Relaxed surfaces of ScMgB3 (R-3m)

Miller indices refer to the conventional cell with roughly a = 3.1 Å, c = 39.1 Å. A slab's termination, or an adsorbate's site, needn't be the most stable one. Unless it was free, the lattice is the bulk crystal's, which may come from another functional.

A (21-37) slab (66 B, 22 Mg and 22 Sc atoms), relaxed in r2SCAN+rVV10 with the first 40 atoms held:
110
Lattice="8.2972 0 0 -4.1486 13.2073 0 0 0 26.1219" pbc="T T F"
Sc 5.927 1.366 11.243
B 0 12.772 11.227
B -0.593 3.114 11.269
Mg 4.741 7.584 11.488
B -1.778 9.289 11.522
B 1.185 3.174 11.605
Mg 2.963 4.878 11.639
B 0 9.349 11.858
Sc 1.778 11.097 11.884
B 3.556 12.898 11.9
B -2.963 12.958 12.237
Sc 2.963 1.552 12.253
B 4.741 3.3 12.278
Mg 1.778 7.771 12.497
B 3.556 9.475 12.531
B 6.519 3.36 12.615
Mg 0 5.064 12.649
B -2.963 9.535 12.868
Sc -1.185 11.283 12.893
B 0.593 13.084 12.909
B 2.371 13.144 13.246
Sc 0 1.738 13.262
B 1.778 3.486 13.288
Mg -1.185 7.957 13.507
B 0.593 9.661 13.541
B 3.556 3.546 13.624
Mg 5.334 5.251 13.658
B 1.778 0.063 13.919
B 2.371 9.721 13.877
Sc 4.149 11.469 13.903
B 3.556 0.123 14.256
Sc 5.334 1.924 14.272
B 7.112 3.672 14.297
Mg 4.149 8.143 14.516
B 0.593 3.732 14.634
B -2.371 9.847 14.55
Mg 2.371 5.437 14.668
B 7.112 0.249 14.928
B -0.593 9.907 14.887
Sc 1.185 11.656 14.912
Mg -0.084 6.985 7.417
Mg 6.583 4.168 7.645
B 1.861 8.465 7.811
Sc -2.942 10.313 7.828
B 3.419 8.623 7.949
Sc 6.567 0.756 8.183
Mg 5.331 7.147 8.173
B -1.089 12.189 8.159
B 0.463 12.337 8.323
B 0.068 2.681 8.417
Mg 3.593 4.188 8.509
B -1.19 8.692 8.603
B 1.616 2.761 8.728
B 0.528 8.768 8.788
Sc 2.332 10.629 8.762
B 4.15 12.231 8.945
Sc 3.521 1.081 9.144
B -2.417 12.357 9.159
B 5.363 2.711 9.294
Mg 2.438 7.122 9.549
B 4.145 8.948 9.506
B 7.084 2.792 9.581
Mg 0.583 4.604 9.661
B -2.365 8.992 9.839
Sc -0.572 10.707 9.888
B 1.197 12.551 9.881
Sc 0.589 1.144 10.228
B 2.977 12.59 10.202
B 2.397 2.926 10.262
Mg -0.607 7.382 10.492
B 1.213 9.107 10.52
B 4.162 2.972 10.592
Mg 5.898 4.703 10.619
B 2.957 9.156 10.856
Sc 4.753 10.912 10.872
B -1.757 12.723 10.891
B 0.564 0.299 15.266
Sc 2.366 2.105 15.277
B 4.158 3.858 15.302
B 5.892 3.912 15.646
Mg 1.214 8.34 15.625
B 2.95 10.055 15.564
Mg -0.591 5.637 15.712
B 4.733 10.085 15.875
Sc -1.79 11.898 15.915
B 4.133 0.426 15.956
B 5.921 0.465 16.271
Sc -0.623 2.336 16.268
B 1.187 4.015 16.315
Mg -1.757 8.424 16.485
B 2.986 4.052 16.637
Mg 4.657 5.919 16.64
B 0.053 10.232 16.623
B 1.767 10.369 16.843
B 1.232 0.667 16.995
Sc 3.606 11.923 17.026
B 2.954 0.783 17.207
Sc 4.776 2.347 17.408
B 6.61 4.312 17.437
B 0.018 4.309 17.548
B -2.825 10.233 17.46
B -1.274 10.347 17.625
Mg 3.488 8.912 17.717
B 6.648 0.677 17.831
B -0.099 0.839 17.985
Mg 1.777 5.827 18.005
Sc 0.577 12.241 17.97
B 3.674 4.387 18.211
Sc 1.742 2.733 18.339
B 5.239 4.499 18.291
